Relaxed structures: P42/nmc HgI2(001) on Pnma NdBO3(101)

5 cells of HgI2(001) on 2 of NdBO3(101), with [2-10] along [10-1]; the film is strained by +2.4% and +0.4% in the plane and −1.8% along its normal. The learned potential PET-MAD placed the film on the substrate, for up to three pairs of terminations. DFT then relaxed up to 6 Å on each side of the interface, with the rest of the substrate held and the rest of the film rigid, and the same atoms of each slab alone.

The interface (32 B, 20 Hg, 40 I, 32 Nd and 96 O atoms), relaxed in r2SCAN+rVV10:
220
Lattice="0 9.882 0 -10.0794 0 0 0 0 56" pbc="T T F"
O -7.518 9.73 6.769
O -5.092 9.722 6.763
O -2.479 9.73 6.769
O -0.052 9.722 6.763
B -6.303 0.336 7.137
B -1.263 0.336 7.137
Nd -8.824 1.925 7.283
Nd -3.784 1.925 7.283
O -9.998 4.059 7.62
O -4.958 4.059 7.62
O -7.648 4.036 7.652
O -2.608 4.036 7.652
O -6.295 1.481 7.939
O -1.256 1.481 7.939
B -8.822 4.675 7.919
B -3.783 4.675 7.919
Nd -8.822 8.095 7.913
Nd -3.782 8.095 7.913
O -6.3 7.421 8.443
O -1.261 7.421 8.443
O -8.817 5.838 8.671
O -3.777 5.838 8.671
Nd -6.302 5.14 9.366
Nd -1.262 5.14 9.366
B -6.3 8.417 9.379
B -1.26 8.417 9.379
O -8.818 1.739 9.593
O -3.778 1.739 9.593
O -7.477 8.977 9.805
O -5.121 8.975 9.803
O -2.437 8.977 9.805
O -0.081 8.975 9.803
B -8.817 2.937 10.284
B -3.777 2.937 10.284
Nd -6.298 1.344 10.373
Nd -1.258 1.344 10.373
O -9.998 3.482 10.688
O -7.638 3.475 10.701
O -4.959 3.482 10.688
O -2.598 3.475 10.701
O -7.479 6.395 11.499
O -5.123 6.393 11.498
O -2.44 6.395 11.499
O -0.083 6.393 11.498
B -6.301 6.934 11.936
B -1.261 6.934 11.936
Nd -8.819 8.481 11.859
Nd -3.78 8.481 11.859
O -10.003 0.837 12.398
O -7.636 0.837 12.398
O -4.963 0.837 12.398
O -2.596 0.837 12.398
Nd -8.819 4.672 12.688
Nd -3.78 4.672 12.688
O -6.3 8.085 12.702
O -1.26 8.085 12.702
B -8.819 1.421 12.78
B -3.78 1.421 12.78
O -6.3 4.05 13.341
O -1.26 4.05 13.341
O -8.819 2.479 13.645
O -3.78 2.479 13.645
B -6.3 5.109 14.206
B -1.26 5.109 14.206
Nd -6.3 1.858 14.298
Nd -1.26 1.858 14.298
O -8.819 8.326 14.284
O -3.78 8.326 14.284
O -7.483 5.692 14.588
O -5.116 5.692 14.588
O -2.443 5.692 14.588
O -0.076 5.692 14.588
B -8.819 9.496 14.991
B -3.78 9.496 14.991
Nd -6.3 7.92 15.089
Nd -1.26 7.92 15.089
O -10.003 0.17 15.412
O -7.636 0.17 15.412
O -4.963 0.17 15.412
O -2.596 0.17 15.412
O -7.483 3.077 16.228
O -5.116 3.077 16.228
O -2.443 3.077 16.228
O -0.076 3.077 16.228
B -6.3 3.633 16.65
B -1.26 3.633 16.65
Nd -8.819 5.209 16.552
Nd -3.78 5.209 16.552
O -10.003 7.437 17.053
O -7.636 7.437 17.053
O -4.963 7.437 17.053
O -2.596 7.437 17.053
Nd -8.819 1.39 17.343
Nd -3.78 1.39 17.343
O -6.3 4.803 17.356
O -1.26 4.803 17.356
B -8.819 8.02 17.434
B -3.78 8.02 17.434
O -6.3 0.768 17.995
O -1.26 0.768 17.995
O -8.819 9.079 18.299
O -3.78 9.079 18.299
B -6.3 1.827 18.86
B -1.26 1.827 18.86
O -8.819 5.044 18.938
O -3.78 5.044 18.938
Nd -6.3 8.457 18.952
Nd -1.26 8.457 18.952
O -7.483 2.41 19.242
O -5.116 2.41 19.242
O -2.443 2.41 19.242
O -0.076 2.41 19.242
Nd -6.298 4.665 19.716
Nd -1.258 4.666 19.714
B -8.818 6.213 19.676
B -3.778 6.214 19.671
O -10.006 6.752 20.095
O -7.629 6.751 20.091
O -4.966 6.754 20.091
O -2.589 6.757 20.082
O -7.49 9.645 20.906
O -5.118 9.66 20.894
O -2.45 9.652 20.893
O -0.08 9.653 20.919
Nd -8.826 1.893 21.185
Nd -3.78 1.902 21.186
B -6.305 0.319 21.292
B -1.27 0.323 21.297
O -9.995 4.143 21.697
O -7.638 4.146 21.697
O -4.955 4.145 21.701
O -2.599 4.17 21.68
O -6.311 1.535 21.953
O -1.281 1.54 21.951
B -8.817 4.716 22.111
B -3.777 4.733 22.104
Nd -8.831 8.019 22.232
Nd -3.77 8.023 22.205
O -6.323 7.258 22.912
O -1.257 7.295 22.904
O -8.821 5.725 23.032
O -3.784 5.749 23.014
Nd -6.302 5 23.506
Nd -1.244 5.026 23.499
O -8.877 1.722 23.562
O -3.803 1.711 23.586
B -6.307 8.448 23.611
B -1.264 8.466 23.645
O -7.472 9.095 23.895
O -5.129 9.088 23.856
O -2.437 9.107 23.901
O -0.09 9.09 23.941
Nd -6.29 1.312 24.211
Nd -1.267 1.34 24.227
B -8.849 2.892 24.322
B -3.8 2.92 24.283
O -7.609 3.363 24.639
O -2.579 3.456 24.554
O -10.046 3.419 24.697
O -5.011 3.412 24.652
I -8.936 0.609 27.046
I -1.046 6.606 27.064
I -7.076 4.808 27.245
I -4.946 8.611 27.231
I -2.938 2.44 27.476
Hg -8.102 2.634 28.81
Hg -1.971 4.648 28.916
Hg -10.025 8.491 28.869
Hg -5.983 6.603 29.028
Hg -4.072 0.498 29.228
I -9.963 3.753 30.619
I -6.093 1.778 30.674
I -3.887 5.726 30.696
I -8.002 7.754 30.674
I -1.835 9.543 30.712
I -8.986 0.744 33.323
I -2.939 2.72 33.323
I -6.97 4.697 33.323
I -0.923 6.673 33.323
I -4.955 8.649 33.323
Hg -0.916 1.731 35.047
Hg -4.948 3.708 35.047
Hg -8.98 5.684 35.047
Hg -2.932 7.66 35.047
Hg -6.964 9.637 35.047
I -5.979 1.741 36.801
I -10.011 3.718 36.801
I -3.963 5.694 36.801
I -7.995 7.67 36.801
I -1.947 9.647 36.801
I -8.975 0.746 39.496
I -2.928 2.722 39.496
I -6.959 4.699 39.496
I -0.912 6.675 39.496
I -4.943 8.652 39.496
Hg -3.942 0.741 41.251
Hg -7.974 2.717 41.251
Hg -1.926 4.694 41.251
Hg -5.958 6.67 41.251
Hg -9.989 8.646 41.251
I -5.946 1.75 42.975
I -9.977 3.727 42.975
I -3.93 5.703 42.975
I -7.962 7.679 42.975
I -1.914 9.656 42.975
I -8.984 0.761 45.593
I -2.936 2.737 45.593
I -6.968 4.714 45.593
I -0.92 6.69 45.593
I -4.952 8.667 45.593
Hg -0.907 1.763 47.314
Hg -4.939 3.74 47.314
Hg -8.97 5.716 47.314
Hg -2.923 7.692 47.314
Hg -6.955 9.669 47.314
I -5.976 1.773 49.066
I -10.008 3.749 49.066
I -3.96 5.726 49.066
I -7.992 7.702 49.066
I -1.944 9.678 49.066

The strained slab of P42/nmc HgI2(001) alone (20 Hg and 40 I atoms), relaxed in r2SCAN+rVV10:
60
Lattice="0 9.882 0 -10.0794 0 0 0 0 35.84" pbc="T T F"
I -9.015 0.743 7.016
I -2.967 2.719 7.016
I -6.999 4.696 7.016
I -0.952 6.672 7.016
I -4.983 8.648 7.016
Hg -3.979 0.738 8.766
Hg -8.01 2.715 8.766
Hg -1.963 4.691 8.766
Hg -5.995 6.668 8.766
Hg -10.026 8.644 8.766
I -5.987 1.742 10.486
I -10.019 3.719 10.486
I -3.971 5.695 10.486
I -8.003 7.671 10.486
I -1.955 9.648 10.486
I -9.012 0.744 13.082
I -2.964 2.72 13.082
I -6.996 4.697 13.082
I -0.948 6.673 13.082
I -4.98 8.65 13.082
Hg -0.942 1.732 14.806
Hg -4.974 3.708 14.806
Hg -9.005 5.684 14.806
Hg -2.958 7.661 14.806
Hg -6.99 9.637 14.806
I -6.005 1.742 16.56
I -10.036 3.718 16.56
I -3.989 5.694 16.56
I -8.02 7.671 16.56
I -1.973 9.647 16.56
I -9.001 0.746 19.255
I -2.953 2.723 19.255
I -6.985 4.699 19.255
I -0.937 6.676 19.255
I -4.969 8.652 19.255
Hg -3.967 0.741 21.01
Hg -7.999 2.718 21.01
Hg -1.951 4.694 21.01
Hg -5.983 6.67 21.01
Hg -10.015 8.647 21.01
I -5.971 1.751 22.734
I -10.003 3.727 22.734
I -3.955 5.703 22.734
I -7.987 7.68 22.734
I -1.94 9.656 22.734
I -9.009 0.761 25.352
I -2.962 2.738 25.352
I -6.993 4.714 25.352
I -0.946 6.691 25.352
I -4.977 8.667 25.352
Hg -0.932 1.764 27.073
Hg -4.964 3.74 27.073
Hg -8.996 5.716 27.073
Hg -2.948 7.693 27.073
Hg -6.98 9.669 27.073
I -6.002 1.773 28.825
I -10.033 3.75 28.825
I -3.986 5.726 28.825
I -8.018 7.702 28.825
I -1.97 9.679 28.825
